Relaxed structures: Ru4FeAl3

In Ru4FeAl3, every Fe atom was replaced by Co, Ni or Cu. Each began in the structure of Ru4FeAl3, and the atoms and the lattice relaxed within its symmetry.

Ru4FeAl3 (P4/mmm), spin-polarized, relaxed in mBEEF (VASP):
{"group": "P4/mmm", "cell": {"a": 4.171, "c": 5.931}, "sites": [["Al", "1b", 0, 0, 0.5], ["Al", "1c", 0.5, 0.5, 0], ["Al", "1d", 0.5, 0.5, 0.5], ["Fe", "1a", 0, 0, 0], ["Ru", "4i", 0, 0.5, 0.2462]]}

Ru4CuAl3 (P4/mmm), relaxed in r2SCAN (VASP):
{"group": "P4/mmm", "cell": {"a": 4.199, "c": 5.956}, "sites": [["Al", "1b", 0, 0, 0.5], ["Al", "1c", 0.5, 0.5, 0], ["Al", "1d", 0.5, 0.5, 0.5], ["Cu", "1a", 0, 0, 0], ["Ru", "4i", 0, 0.5, 0.249]]}

Ru4CuAl3 (P4/mmm), relaxed in mBEEF (VASP):
{"group": "P4/mmm", "cell": {"a": 4.179, "c": 5.917}, "sites": [["Al", "1b", 0, 0, 0.5], ["Al", "1c", 0.5, 0.5, 0], ["Al", "1d", 0.5, 0.5, 0.5], ["Cu", "1a", 0, 0, 0], ["Ru", "4i", 0, 0.5, 0.2496]]}
